Relaxed structures: ZnO/Mg0.375Zn0.625O on GaN(10−10)

Each layer is strained to the substrate's lattice, and an alloy is one quasirandom cell.

A superlattice of the two layers (Mg12O64Zn52), relaxed in r2SCAN:
128
Lattice="10.362 0 0 0 6.364 0 0 0 22.662" pbc="T T T"
O 0.658 1.59 0.923
Zn 3.87 1.585 0.919
O 5.845 1.593 0.921
Zn 9.045 1.596 0.921
O 0.661 4.774 0.919
Zn 3.874 4.774 0.926
O 5.847 4.772 0.916
Zn 9.048 4.771 0.913
Zn 1.277 0 1.901
O 8.431 0 1.892
Zn 1.278 3.182 1.898
O 3.25 3.178 1.894
Zn 6.455 3.186 1.903
O 8.429 3.185 1.896
O 3.248 6.363 1.898
Zn 6.456 6.361 1.899
O 0.659 3.18 3.761
Zn 3.867 3.178 3.758
O 5.838 3.18 3.765
Zn 9.049 3.18 3.758
O 0.658 6.362 3.763
Zn 3.868 6.361 3.76
O 5.839 6.363 3.762
Zn 9.048 6.361 3.756
Zn 1.277 1.589 4.737
O 3.248 1.588 4.734
Zn 6.458 1.589 4.736
O 8.43 1.588 4.731
Zn 1.277 4.771 4.737
O 3.248 4.769 4.733
Zn 6.458 4.772 4.736
O 8.429 4.771 4.731
O 0.658 1.588 6.6
Zn 3.866 1.587 6.596
O 5.838 1.588 6.598
Zn 9.049 1.587 6.593
O 0.658 4.77 6.6
Zn 3.866 4.768 6.596
O 5.837 4.77 6.598
Zn 9.049 4.769 6.593
Zn 1.277 3.179 7.575
O 3.248 3.178 7.573
Zn 6.457 3.179 7.571
O 8.428 3.179 7.564
Zn 1.276 6.361 7.576
O 3.247 6.36 7.57
Zn 6.457 6.361 7.57
O 8.428 6.36 7.566
O 0.655 3.18 9.436
Zn 3.865 3.179 9.437
O 5.837 3.179 9.434
Zn 9.042 3.179 9.426
O 0.658 6.362 9.439
Zn 3.864 6.36 9.433
O 5.836 6.362 9.431
Zn 9.045 6.36 9.428
Zn 1.273 1.593 10.418
O 3.248 1.587 10.413
Zn 6.464 1.588 10.4
O 8.437 1.588 10.413
Zn 1.273 4.767 10.418
O 3.247 4.771 10.412
Zn 6.465 4.772 10.398
O 8.438 4.77 10.415
O 0.635 1.579 12.274
Zn 3.881 1.575 12.273
O 5.859 1.585 12.271
Mg 9.036 1.6 12.27
O 0.636 4.783 12.276
Zn 3.875 4.785 12.273
O 5.854 4.778 12.268
Mg 9.038 4.765 12.272
Mg 1.277 0 13.218
O 8.466 0.001 13.23
Zn 1.275 3.18 13.221
O 3.255 3.18 13.233
Zn 6.474 3.186 13.24
O 8.451 3.182 13.236
O 3.234 6.362 13.251
Zn 6.488 6.359 13.257
O 0.683 0.004 15.082
O 5.824 0.016 15.101
Zn 9.058 0.02 15.113
O 0.643 3.181 15.092
Zn 3.872 3.185 15.1
O 5.857 3.176 15.103
Mg 9.042 3.184 15.093
Mg 3.866 6.355 15.095
Zn 6.475 4.79 16.046
Zn 1.29 1.597 16.072
O 3.274 1.578 16.061
Mg 6.463 1.588 16.058
O 8.42 1.614 16.076
Zn 1.276 4.77 16.073
O 3.257 4.779 16.064
O 8.453 4.771 16.07
O 0.643 1.604 17.926
Zn 3.887 1.606 17.931
O 5.868 1.597 17.916
Mg 9.042 1.582 17.929
O 0.635 4.762 17.929
Zn 3.888 4.755 17.924
O 5.87 4.772 17.926
Mg 9.034 4.791 17.933
Zn 1.281 0 18.871
Zn 6.477 0.011 18.905
O 8.457 0.007 18.905
Mg 1.281 3.184 18.874
O 3.238 3.182 18.904
Zn 6.491 3.176 18.914
O 8.472 3.185 18.887
O 3.261 6.362 18.887
O 0.65 0 20.745
O 0.69 3.187 20.739
Mg 3.869 3.174 20.748
Zn 3.877 0.002 20.755
Mg 9.052 0.005 20.763
O 5.826 3.201 20.759
Zn 9.069 3.2 20.768
O 5.861 6.356 20.768
Zn 1.284 1.585 21.724
O 3.261 1.597 21.714
Zn 6.466 1.61 21.712
O 8.442 1.594 21.715
Zn 1.297 4.783 21.723
O 3.276 4.76 21.715
Mg 6.461 4.768 21.728
O 8.417 4.791 21.716
